Relaxed structures: amorphous SiO2/HfO2 with an oxide layer of 75% W and 25% Gd

Each slab has the added oxide between SiO2 below and HfO2 above. Learned potentials melted, quenched and relaxed it. DFT then relaxed only its middle, for up to 12 steps.

A slab (Gd2Hf24O117Si24W6), relaxed in r2SCAN:
173
Lattice="10.5 0 0 0 10.5 0 0 0 30" pbc="T T F"
O 7.008 1.477 5.113
O 7.602 4.289 5.146
O 7.91 9.407 5.198
O 3.692 1.853 5.313
O 3.615 4.779 5.413
O 8.846 6.849 5.371
O 2.352 7.379 5.489
O 5.194 10.15 5.517
O 0.074 8.82 5.721
O 2.514 9.981 5.815
Si 6.789 10.482 5.757
Si 7.038 2.917 5.883
Si 9.007 8.393 5.924
Si 7.943 5.652 6.018
Si 3.836 0.393 6.067
Si 3.943 3.288 6.068
Si 2.973 6.073 6.236
Si 1.629 8.667 6.209
O 6.534 6.389 6.33
O 5.534 3.272 6.423
O 8.116 2.613 7.049
O 1.665 5.462 6.987
O 4.109 6.675 7.242
O 2.869 3.189 7.297
O 8.678 5.124 7.382
O 6.96 10.434 7.378
O 8.649 8.45 7.522
O 0.127 3.354 7.601
O 3.984 0.674 7.672
Si 5.672 6.67 7.662
Si 1.584 4.051 7.765
O 1.655 8.47 7.835
Si 9.042 3.619 7.897
Si 7.398 9.168 8.298
O 6.181 8.06 8.357
O 5.913 5.393 8.63
Si 3.559 0.468 9.226
O 1.836 4.282 9.381
Si 1.642 8.506 9.445
O 2.172 10.218 9.446
O 8.708 3.483 9.452
O 1.451 6.81 9.486
O 7.867 9.506 9.771
Si 5.357 5.169 10.145
O 0.154 8.908 10.075
O 4.81 10.311 10.07
O 3.269 1.836 10.17
Si 2.229 5.634 10.198
O 3.863 5.77 10.295
O 5.24 3.582 10.474
O 2.756 8.284 10.742
O 7.836 1.372 10.8
Si 8.745 2.711 10.864
Si 7.87 10.313 11.147
O 10.232 2.321 11.27
Si 4.226 2.64 11.273
O 6.427 5.728 11.254
Si 10.436 9.015 11.64
Si 5.125 10.437 11.675
O 1.687 5.535 11.765
Gd 1.526 1.583 11.94
O 8.028 3.668 11.939
O 6.581 9.872 12.007
O 9.175 9.915 12.027
O 5.064 1.507 12.062
Si 2.697 8.842 12.225
O 3.112 3.222 12.294
O 1.295 9.798 12.264
Si 7.253 4.968 12.445
O 10.411 7.564 12.36
O 4.018 9.66 12.567
Si 1.162 6.635 12.819
O 8.352 5.888 13.198
O 2.341 7.668 13.272
O 6.22 4.527 13.639
O 2.595 0.989 13.981
O 0.538 2.642 14.08
O 0.671 5.747 14.082
O 3.885 5.689 14.126
Gd 2.446 4.104 14.329
O 6.057 7.372 14.506
W 5.499 5.801 14.886
Hf 9.309 5.918 14.863
O 5.073 0.365 15.243
W 3.516 1.024 15.508
W 10.291 2.127 15.646
O 9.062 7.66 15.734
O 10.437 0.358 15.811
O 3.586 2.835 15.771
O 7.505 5.176 15.823
O 8.485 2.303 15.851
O 9.803 4.291 16.002
O 2.115 5.54 16.263
O 5.09 5.654 16.646
O 2.549 0.003 16.73
O 7.617 9.995 16.854
W 8.066 3.896 17.028
O 0.847 2.393 17.103
W 8.287 8.477 17.23
O 6.693 2.723 17.282
O 6.817 7.421 17.415
Hf 0.868 0.02 17.816
W 1.885 6.076 17.904
O 10.027 9.065 17.923
O 0.248 6.758 17.974
O 3.43 7.105 18.236
O 7.055 4.846 18.445
O 9.29 3.996 18.506
Hf 5.514 6.344 18.589
O 1.707 4.424 18.691
O 9.707 1.189 18.759
O 4.451 1.478 18.754
O 4.394 4.615 18.945
Hf 5.594 2.997 19.01
O 1.667 1.13 19.245
O 8.402 8.046 19.207
Hf 0.481 2.797 19.274
O 1.664 9.017 19.265
O 5.352 8.169 19.555
Hf 10.433 8.037 19.81
O 1.807 6.555 20.136
O 7.238 2.767 20.153
Hf 3.34 8.129 20.183
Hf 8.463 1.037 20.349
Hf 3.286 1.307 20.34
Hf 8.263 4.759 20.293
Hf 2.982 4.731 20.433
O 6.844 6.191 20.424
O 7.027 10.234 20.426
Hf 7.034 8.284 20.64
O 1.918 3.021 20.702
O 9.671 2.922 20.835
O 9.624 6.279 20.767
O 9.759 9.777 20.834
O 4.454 2.972 20.859
O 4.225 6.359 20.885
O 3.947 9.953 20.862
O 8.375 1.14 22.458
O 3.126 1.158 22.459
O 8.376 4.641 22.453
O 3.126 4.652 22.452
O 8.375 8.144 22.456
O 3.125 8.16 22.456
O 5.655 4.649 22.648
O 5.655 1.149 22.652
O 0.405 1.151 22.654
O 0.405 4.648 22.654
O 0.403 8.153 22.656
O 5.655 8.152 22.65
Hf 4.54 2.899 22.937
Hf 9.791 2.898 22.94
Hf 4.543 6.4 22.934
Hf 9.793 6.398 22.939
Hf 4.538 9.901 22.941
Hf 9.789 9.9 22.943
Hf 7.124 1.144 24.043
Hf 1.875 1.153 24.046
Hf 7.128 4.644 24.038
Hf 1.88 4.651 24.041
Hf 7.126 8.144 24.041
Hf 1.877 8.154 24.043
O 3.173 2.907 24.414
O 8.42 2.892 24.411
O 3.176 6.404 24.407
O 8.425 6.388 24.411
O 3.171 9.905 24.416
O 8.42 9.889 24.417
O 0.73 2.903 24.47
O 5.979 2.897 24.465
O 0.735 6.403 24.465
O 5.982 6.397 24.462
O 0.728 9.906 24.472
O 5.978 9.897 24.469

A slab (Gd2Hf24O117Si24W6), relaxed in r2SCAN:
173
Lattice="10.5 0 0 0 10.5 0 0 0 30" pbc="T T F"
O 9.705 2.914 5.138
O 0.666 5.363 5.056
O 2.442 7.147 5.426
O 4.953 0.424 5.497
O 10.183 0.298 5.565
O 7.594 1.298 5.576
O 0.193 8.203 5.662
O 2.316 9.972 5.663
Si 9.18 1.547 5.915
Si 10.303 4.247 5.872
O 4.221 5.457 5.904
Si 0.956 6.766 5.879
O 5.508 2.968 6.032
O 4.506 8.368 6.124
Si 0.749 9.684 6.128
Si 6.073 1.426 6.179
O 6.653 5.391 6.169
Si 3.874 9.891 6.199
O 9.153 5.271 6.33
Si 3.725 6.947 6.362
Si 5.353 4.503 6.549
O 0.578 3.699 7.193
Si 7.882 5.614 7.175
O 9.308 1.839 7.513
O 0.909 6.389 7.478
O 6.154 0.969 7.744
O 7.91 7.113 7.825
O 0.769 9.697 7.761
O 3.804 10.355 7.763
O 3.369 6.848 7.958
O 5.13 4.514 8.17
Si 10.492 2.656 8.288
O 7.689 4.542 8.396
Si 4.909 0.551 8.713
O 1.204 1.643 8.666
Si 2.011 6.292 8.664
Si 1.058 0.072 9.077
Si 6.334 4.694 9.258
O 2.121 4.823 9.294
Si 7.772 7.1 9.535
O 4.441 1.82 9.62
O 9.906 3.292 9.628
O 6.4 6.223 9.839
O 5.31 9.876 9.769
O 1.439 7.245 9.863
O 2.292 10.042 9.986
O 10.282 0.003 10.085
O 8.975 6.151 10.127
O 6.36 3.519 10.366
O 7.861 8.4 10.517
Si 4.948 2.832 10.769
Si 2.439 4.417 10.836
O 4.001 4.13 10.881
Si 10.419 3.153 11.15
O 1.543 3.117 11.167
Si 5.273 9.552 11.376
Si 1.425 7.091 11.475
Si 2.44 9.875 11.606
Si 10.277 0.372 11.67
Si 9.253 5.851 11.684
O 2.164 5.695 11.797
O 9.778 1.884 11.878
O 9.996 4.465 11.923
O 5.287 8.019 11.86
O 6.65 10.251 11.932
Si 7.848 9.165 12.025
O 3.937 10.274 11.996
O 10.405 6.996 12.14
O 2.158 8.354 12.108
O 1.275 0.268 12.29
O 4.958 2.265 12.281
O 9.278 9.845 12.35
O 8.11 5.907 12.783
O 7.709 8.277 13.364
O 2.841 3.684 13.457
Gd 6.039 6.771 13.474
W 4.59 3.103 13.943
O 5.73 4.452 13.888
Gd 9.42 7.085 14.419
O 0.626 5.291 14.647
O 5.009 1.673 14.924
O 0.772 2.475 14.862
W 1.713 3.938 15.043
O 4.335 7.13 15.195
O 0.932 7.969 15.157
O 7.407 6.657 15.47
O 3.701 3.681 15.658
O 7.605 0.508 15.806
O 0.158 10.391 16.335
O 2.572 1.275 16.498
O 9.381 2.413 16.736
O 9.347 7.962 16.673
W 0.514 8.701 16.728
Hf 4.276 2.028 16.931
O 6.266 2.642 16.944
O 1.576 3.882 16.902
W 4.052 7.522 16.904
O 2.713 8.835 16.942
O 5.801 8.553 16.994
W 7.757 1.642 17.093
Hf 0.8 1.803 17.095
W 7.155 6.991 17.256
O 3.102 6.137 17.555
O 5.606 6.155 17.553
O 8.204 5.774 18.111
O 4.364 0.434 18.452
O 7.513 0.454 18.52
O 3.853 3.104 18.6
O 0.906 8.341 18.594
O 1.066 0.538 18.685
O 7.484 8.201 18.759
O 0.6 3.012 18.899
O 8.047 2.963 18.871
Hf 2.3 4.463 18.976
O 0.603 5.602 18.964
O 4.254 8.312 18.965
Hf 5.964 9.658 19.086
Hf 2.579 9.758 19.171
Hf 9.456 4.365 19.258
O 2.779 5.921 20.265
Hf 7.731 1.771 20.44
Hf 4.328 2.024 20.38
O 6.081 6.024 20.357
Hf 0.611 7.182 20.351
O 5.947 0.65 20.46
Hf 0.695 1.665 20.465
Hf 4.421 6.983 20.52
Hf 7.764 7.115 20.492
O 2.674 0.674 20.577
O 9.457 0.778 20.558
O 9.295 5.862 20.584
O 2.471 3.28 20.78
O 2.322 8.497 20.789
O 5.942 3.114 20.905
O 9.548 3.271 20.931
O 9.533 8.333 20.85
O 6.01 8.556 20.859
O 0.733 2.083 22.515
O 4.236 2.081 22.51
O 7.735 2.085 22.509
O 0.742 7.334 22.497
O 4.236 7.332 22.507
O 7.735 7.334 22.5
O 0.742 4.608 22.699
O 4.239 4.608 22.7
O 7.739 4.612 22.698
O 0.74 9.863 22.693
O 4.241 9.859 22.706
O 7.738 9.862 22.701
Hf 2.49 3.493 22.993
Hf 5.989 3.494 22.989
Hf 9.488 3.497 22.994
Hf 2.488 8.745 22.985
Hf 5.989 8.746 22.991
Hf 9.489 8.749 22.979
Hf 0.738 0.828 24.095
Hf 4.24 0.831 24.095
Hf 7.739 0.833 24.093
Hf 0.742 6.085 24.083
Hf 4.24 6.079 24.09
Hf 7.74 6.084 24.085
O 2.488 2.125 24.469
O 5.987 2.126 24.464
O 9.482 2.129 24.471
O 2.491 4.935 24.515
O 5.99 4.933 24.514
O 9.491 4.939 24.513
O 2.483 7.377 24.46
O 5.992 7.374 24.463
O 9.49 7.38 24.45
O 2.485 10.183 24.514
O 5.992 10.183 24.521
O 9.491 10.185 24.511

A slab (Gd2Hf24O117Si24W6), relaxed in r2SCAN:
173
Lattice="10.5 0 0 0 10.5 0 0 0 31" pbc="T T F"
O 9.567 7.525 5.436
O 6.724 8.22 5.414
O 1.742 6.793 5.891
O 4.538 7.1 5.935
Si 8.147 7.855 6.204
Si 0.199 6.823 6.414
Si 5.357 8.448 6.353
O 7.968 3.675 6.584
O 10.166 5.298 6.663
Si 3.17 6.574 6.664
O 4.016 9.436 6.695
O 6.979 1.038 6.876
O 5.403 3.307 6.864
O 3.407 5.007 6.915
O 7.877 6.436 7.048
O 8.493 9.266 6.986
Si 6.842 2.643 7.212
Si 8.683 5.002 7.27
O 6.141 8.973 7.71
Si 7.304 10.127 7.697
Si 4.506 4.257 7.831
O 0.11 7.643 7.816
O 3.148 7.397 8.068
Si 3.329 9.028 8.143
O 1.824 9.548 8.393
O 5.345 5.358 8.744
O 6.963 2.756 8.822
O 3.683 3.305 8.842
O 8.854 4.557 8.843
Si 0.592 8.653 8.98
O 7.638 0.006 9.224
O 9.391 1.949 9.469
O 4.172 9.455 9.459
O 10.077 9.801 9.463
Si 8.347 3.197 9.609
Si 9.042 0.414 9.92
O 0.823 7.543 10.123
Si 5.307 5.83 10.285
Si 3.213 3.942 10.365
O 2.329 5.354 10.504
O 4.458 7.161 10.596
Si 4.824 8.769 10.797
O 4.662 4.498 11.013
O 6.777 6.04 11.002
O 6.428 8.601 11.046
O 2.499 2.742 11.148
O 8.12 3.346 11.187
Si 1.618 6.687 11.226
O 8.942 0.205 11.507
O 1.76 0.211 11.562
O 8.752 7.972 11.739
O 10.47 2.387 11.788
Si 7.236 7.444 11.854
O 2.391 7.963 11.944
Si 1.462 1.771 11.957
O 4.476 9.656 12.093
O 0.697 6.093 12.412
Si 9.15 9.401 12.484
Si 1.764 9.369 12.556
Si 9.127 2.852 12.667
O 0.204 9.159 12.841
Gd 6.614 4.378 12.859
O 9.218 4.505 12.976
O 7.658 2.39 13.316
O 6.959 6.918 13.371
O 4.335 1.279 13.616
O 1.731 1.805 13.556
Si 10.336 5.477 13.612
Si 4.227 10.162 13.634
O 4.734 3.869 13.668
O 8.198 9.719 13.703
O 2.692 9.667 13.859
O 9.896 2.413 14.21
O 9.504 6.543 14.531
Si 4.357 2.626 14.577
O 0.849 4.592 14.56
O 5.276 9.653 14.765
Gd 7.361 0.795 14.871
O 7.347 4.886 14.937
W 1.042 2.777 15.022
W 7.762 6.555 15.33
O 2.926 2.889 15.373
O 0.449 9.454 15.41
O 5.558 2.271 15.618
O 5.949 7.014 16.011
O 8.218 8.472 15.994
O 8.934 0.498 16.542
O 0.549 2.02 16.546
W 9.8 9.295 16.648
Hf 5.544 9.088 16.774
O 6.377 0.33 17.032
O 8.186 6.087 17.064
O 5.701 4.348 17.245
O 10.467 4.617 17.191
O 10.382 7.559 17.315
Hf 5.879 2.21 17.649
W 5.748 6.054 17.782
O 3.995 9.277 17.839
O 3.766 1.958 17.992
O 7.863 2.669 17.957
O 4.098 6.419 18.039
Hf 9.546 1.596 18.245
W 10.047 5.943 18.198
O 0.075 10.079 18.237
O 6.528 8.012 18.28
O 0.995 2.563 18.994
W 2.583 1.853 19.335
O 0.951 6.032 19.334
O 8.479 0.211 19.501
O 6.262 5.495 19.509
O 2.182 0.116 19.616
O 5.814 2.744 19.626
O 8.894 5.335 19.568
O 5.641 0.017 19.669
O 9.167 8.096 19.759
Hf 3.877 9.318 19.872
Hf 7.195 9.011 19.997
O 9.271 2.587 20.095
Hf 7.528 3.694 20.094
Hf 0.443 9.125 20.162
O 2.272 8.127 20.28
O 5.166 7.988 20.476
O 3.5 2.356 20.782
Hf 5.453 1.279 21.235
Hf 8.796 1.09 21.332
Hf 1.82 6.341 21.272
Hf 5.647 6.307 21.317
Hf 9.116 6.559 21.306
O 7.355 7.572 21.429
O 0.004 10.429 21.548
O 7.218 2.377 21.608
O 3.737 5.574 21.583
O 0.267 7.698 21.628
O 7.339 5.041 21.718
O 4.029 10.341 21.671
O 7.199 10.311 21.723
O 0.237 5.181 21.752
O 2.005 1.085 23.382
O 5.517 1.086 23.38
O 9.01 1.092 23.38
O 2.014 6.334 23.375
O 5.509 6.337 23.377
O 9.009 6.339 23.374
O 2.011 3.805 23.571
O 5.51 3.807 23.567
O 9.01 3.812 23.575
O 2.008 9.057 23.572
O 5.51 9.059 23.576
O 9.009 9.062 23.571
Hf 0.261 4.924 23.857
Hf 3.76 4.923 23.858
Hf 7.259 4.926 23.857
Hf 0.259 10.177 23.863
Hf 3.759 10.171 23.863
Hf 7.259 10.177 23.864
Hf 2.009 2.338 24.965
Hf 5.511 2.34 24.962
Hf 9.01 2.339 24.966
Hf 2.008 7.585 24.96
Hf 5.509 7.586 24.963
Hf 9.008 7.589 24.959
O 0.257 1.044 25.34
O 3.762 1.042 25.332
O 7.264 1.045 25.34
O 0.262 6.293 25.329
O 3.76 6.29 25.333
O 7.258 6.294 25.332
O 0.261 3.487 25.389
O 3.76 3.484 25.388
O 7.257 3.488 25.386
O 0.257 8.734 25.388
O 3.756 8.733 25.391
O 7.26 8.735 25.389

A slab (Gd2Hf24O117Si24W6), relaxed in r2SCAN:
173
Lattice="10.5 0 0 0 10.5 0 0 0 31" pbc="T T F"
O 8.241 4.316 5.434
O 5.349 4.508 5.566
O 0.232 5.026 5.553
O 10.277 2.437 5.955
O 2.716 5.594 5.967
O 0.695 7.567 6.024
Si 9.689 3.949 6.139
Si 6.854 4.629 6.249
O 0.072 10.287 6.202
O 8.18 1.117 6.396
Si 1.188 6.043 6.371
O 2.595 9.152 6.383
Si 3.985 4.705 6.492
O 5.634 1.477 6.615
O 3.477 3.138 6.731
Si 0.996 9.025 6.69
Si 9.772 1.103 6.754
O 6.851 6.189 6.758
O 5.046 8.304 7.195
Si 7.044 1.832 7.311
Si 4.295 1.884 7.428
O 6.988 3.467 7.4
Si 3.743 9.258 7.532
O 3.729 0.395 7.745
O 4.532 5.652 7.743
Si 5.669 6.847 7.698
O 9.613 4.097 7.767
O 0.929 5.877 7.982
O 0.747 9.041 8.301
O 9.845 1.242 8.405
O 7.288 1.22 8.807
O 4.702 2.615 8.812
Si 10.188 5.199 8.805
O 3.22 8.6 8.925
O 8.946 6.193 9.09
O 6.398 7.083 9.123
Si 8.676 1.488 9.603
Si 1.741 8.882 9.626
Si 7.7 6.656 9.93
O 0.422 4.424 9.989
Si 4.502 2.612 10.423
O 8.402 2.915 10.438
O 3.115 3.445 10.547
O 1.698 10.29 10.492
O 1.441 7.608 10.606
O 8.831 0.396 10.781
O 7.349 5.366 10.787
O 8.191 7.91 10.799
Si 1.596 3.841 10.949
O 5.797 3.377 10.956
Si 7.289 3.83 11.222
O 4.529 1.23 11.317
O 0.953 2.37 11.298
Si 1.374 0.838 11.727
O 1.806 5.142 11.904
Si 1.608 6.773 12.031
Si 7.786 8.114 12.335
Si 9.095 0.233 12.379
O 6.218 8.498 12.378
O 0.171 0.242 12.61
O 3.069 7.32 12.637
O 2.518 1.012 12.818
Si 4.109 0.839 12.887
O 7.38 4.08 12.863
O 5.495 6.151 12.906
O 0.41 7.018 13.025
O 8.592 9.324 12.973
O 8.039 6.704 13.12
O 8.374 1.455 13.197
O 4.29 9.731 13.246
W 4.684 7.886 13.309
Si 6.879 5.531 13.491
O 4.7 1.775 14.036
O 9.508 3.844 14.727
Gd 9.825 6.093 14.66
W 8.495 2.374 14.842
O 4.582 4.569 15.026
O 4.955 7.602 15.018
O 7.099 5.516 15.072
O 6.883 2.66 15.628
O 1.664 0.807 15.799
Hf 4.882 2.831 15.753
O 9.342 1.349 15.901
O 1.049 5.988 16.014
O 2.538 8.304 16.036
O 9.245 7.571 16.127
O 7.316 9.577 16.078
Hf 5.491 5.838 16.353
O 4.466 1.001 16.808
W 1.978 7.068 17.104
W 7.982 8.358 17.139
O 2.95 2.986 17.21
W 2.279 1.215 17.335
O 3.738 6.287 17.346
O 6.862 6.896 17.436
O 5.256 4.196 17.505
O 5.743 9.067 18.223
O 1.005 8.126 18.263
O 3.032 10.243 18.288
W 4.94 0.081 18.395
O 0.9 1.447 18.459
O 8.96 9.009 18.523
Hf 3.489 4.519 18.603
O 1.805 5.568 18.635
O 6.21 1.357 18.829
Hf 0.161 8.808 19.943
O 4.396 5.904 20.101
O 4.247 3.334 20.166
O 1.78 3.383 20.178
O 9.665 0.158 20.313
O 4.501 0.294 20.288
O 9.66 3.329 20.305
O 9.557 7.122 20.29
Gd 0.47 5.323 20.412
Hf 0.534 1.714 20.555
Hf 5.693 2.025 20.668
O 1.607 10.23 20.67
O 6.593 3.942 20.935
O 1.643 7.534 20.851
Si 5.622 5.292 21.058
O 6.696 6.402 21.354
O 7.331 8.983 21.526
O 7.296 1.637 21.741
Hf 3.157 0.041 21.836
Hf 2.975 3.442 21.838
Hf 8.489 3.421 21.848
Hf 3.18 6.89 21.76
Hf 8.361 7.291 21.852
Hf 8.489 10.463 21.897
O 2.035 5.22 22.042
O 1.928 1.75 22.093
O 4.462 1.793 22.32
O 9.371 5.239 22.286
O 3.981 8.718 22.272
O 9.762 1.82 22.359
O 4.613 5.1 22.363
O 9.788 8.829 22.351
O 3.251 0 23.978
O 8.501 0.003 23.98
O 3.253 3.506 23.979
O 8.502 3.5 23.98
O 3.252 7.001 23.979
O 8.502 7.004 23.979
O 0.528 0 24.175
O 5.782 0.002 24.176
O 0.532 3.501 24.175
O 5.781 3.502 24.177
O 0.53 6.997 24.176
O 5.781 7.003 24.174
Hf 4.669 1.751 24.46
Hf 9.917 1.751 24.461
Hf 9.917 5.249 24.462
Hf 4.667 5.252 24.462
Hf 9.916 8.749 24.461
Hf 4.667 8.753 24.461
Hf 2.003 -0.001 25.562
Hf 7.255 0.001 25.566
Hf 2.005 3.501 25.565
Hf 7.255 3.501 25.566
Hf 2.004 6.998 25.565
Hf 7.253 7.002 25.564
O 3.301 1.753 25.93
O 8.552 1.754 25.937
O 3.301 5.254 25.937
O 8.549 5.252 25.934
O 3.302 8.751 25.936
O 8.552 8.752 25.937
O 0.86 1.751 25.988
O 6.109 1.751 25.991
O 0.858 5.249 25.992
O 6.107 5.253 25.989
O 0.86 8.749 25.986
O 6.11 8.754 25.988

A slab (Gd2Hf24O117Si24W6), relaxed in r2SCAN:
173
Lattice="10.5 0 0 0 10.5 0 0 0 31" pbc="T T F"
O 6.974 1.133 5.488
O 1.548 0.157 5.713
O 4.211 0.313 5.669
O 9.504 0.503 5.678
O 8.792 3.213 5.678
Si 8.408 1.641 6.077
O 10.424 8.464 6.206
Si 5.689 0.572 6.339
O 9.564 5.928 6.326
Si 2.854 0.858 6.385
Si 0.152 10.073 6.372
O 3.076 2.492 6.46
Si 8.686 4.574 6.623
O 7.142 5.053 6.605
O 6.045 9.573 6.833
Si 9.586 7.378 7.103
O 4.683 4.481 7.222
O 8.088 7.968 7.203
O 5.433 1.809 7.376
Si 4.251 2.934 7.521
O 8.391 1.663 7.712
Si 5.97 5.375 7.669
O 5.741 6.997 7.748
Si 6.633 8.383 7.746
O 2.651 0.529 7.995
O 0.504 2.255 8.05
O 0.215 10.229 8.007
O 9.149 4.119 8.117
Si 9.465 2.589 8.514
Si 1.196 0.878 8.629
O 10.138 7.206 8.637
O 3.826 2.789 9.061
O 6.43 4.784 9.105
O 6.766 9.087 9.188
O 9.349 2.162 10.059
Si 0.212 7.162 10.136
O 1.281 1.165 10.196
O 1.764 7.607 10.253
Si 3.575 3.23 10.601
Si 6.328 4.563 10.705
O 0.076 5.628 10.669
Si 6.653 9.692 10.692
O 2.302 4.196 10.839
O 3.234 9.741 10.788
O 5.556 0.35 10.975
O 9.942 8.32 10.992
Si 0.046 1.767 11.091
O 4.824 4.136 11.07
O 4.159 7.257 11.054
O 8.116 10.21 11.077
Si 2.859 8.228 11.248
O 6.586 6.048 11.29
O 3.537 1.889 11.519
O 7.303 3.558 11.549
Si 4.058 0.363 11.648
Si 0.939 4.608 11.653
Si 5.563 7.146 11.832
O 6.316 8.544 11.788
Si 9.437 9.634 11.786
O 0.301 3.114 11.912
O 10.301 0.478 12.017
O 2.432 8.315 12.824
O 1.005 5.35 13.055
Si 7.488 3.459 13.186
O 3.909 10.396 13.211
O 9.283 9.118 13.304
O 5.178 6.727 13.37
O 7.732 1.956 13.743
O 5.924 3.91 13.749
O 8.561 4.434 13.787
O 7.766 7.078 13.948
Si 3.061 9.238 14.052
O 6.881 10.073 14.204
Gd 9.955 5.919 14.427
W 5.139 5.352 14.564
W 8.102 8.645 14.662
Si 7.493 0.902 14.957
O 3.425 5.148 15.082
O 3.942 8.387 15.135
O 1.99 9.81 15.16
O 1.39 6.841 15.488
O 8.714 0.133 15.74
O 9.415 8.012 15.773
O 6.111 5.658 15.928
O 6.535 1.643 16.074
O 6.765 8.444 16.126
O 0.272 4.652 16.186
W 2.053 5.611 16.55
Hf 2.894 8.978 16.797
O 2.804 3.722 16.9
O 2.776 0.584 17.425
O 3.166 6.766 17.375
O 8.395 2.809 17.541
Gd 9.869 9.522 17.481
O 4.74 9.466 17.733
W 3.001 2.273 17.934
O 4.858 2.313 17.899
O 1.268 8.525 17.896
W 6.326 8.577 17.851
W 6.81 1.987 17.962
Hf 9.988 4.077 17.989
O 0.991 2.342 18.094
O 5.65 6.953 18.145
O 1.157 5.506 18.336
O 8.191 8.316 18.326
O 7.094 0.29 18.398
O 8.893 5.487 18.762
O 10.154 0.067 19.51
O 6.697 2.855 19.593
O 2.814 2.505 19.807
Hf 1.444 6.988 19.836
O 3.1 8.246 19.834
O 9.948 3.154 19.857
O 6.365 8.46 19.93
Hf 0.746 1.638 20.019
Hf 8.13 6.885 19.998
O 10.072 7.74 20.035
Hf 4.766 7.002 20.104
O 3.405 5.579 20.277
O 6.271 5.746 20.432
O 1.086 5.351 21.097
O 4.789 0.043 21.317
O 1.435 0.137 21.275
Hf 2.9 3.991 21.344
Hf 6.695 3.978 21.323
Hf 9.988 9.402 21.285
O 8.34 0.089 21.429
O 8.423 5.44 21.436
Hf 9.948 4.258 21.506
Hf 3.098 9.499 21.45
Hf 6.619 9.709 21.504
O 1.201 2.826 21.828
O 4.769 3.331 21.791
O 1.361 8.095 21.806
O 8.22 8.105 21.79
O 8.287 2.933 21.944
O 4.71 7.947 21.894
O 3.013 4.022 23.492
O 6.524 4.02 23.495
O 10.021 4.022 23.495
O 3.017 9.27 23.487
O 6.525 9.27 23.489
O 10.02 9.271 23.488
O 3.015 1.493 23.687
O 6.521 1.492 23.684
O 10.018 1.494 23.689
O 3.019 6.742 23.687
O 6.517 6.74 23.683
O 10.017 6.741 23.688
Hf 1.267 2.609 23.978
Hf 4.768 2.607 23.971
Hf 8.27 2.611 23.976
Hf 1.267 7.856 23.969
Hf 4.769 7.857 23.972
Hf 8.268 7.858 23.97
Hf 3.017 0.018 25.074
Hf 6.52 0.021 25.074
Hf 10.018 0.018 25.075
Hf 3.016 5.27 25.079
Hf 6.518 5.273 25.078
Hf 10.017 5.271 25.081
O 4.765 3.975 25.443
O 1.27 9.221 25.444
O 4.769 9.225 25.442
O 8.271 9.225 25.445
O 1.267 1.164 25.505
O 4.769 1.166 25.497
O 8.267 1.168 25.503
O 1.27 3.975 25.455
O 8.273 3.976 25.453
O 1.266 6.418 25.502
O 4.769 6.418 25.505
O 8.264 6.419 25.502
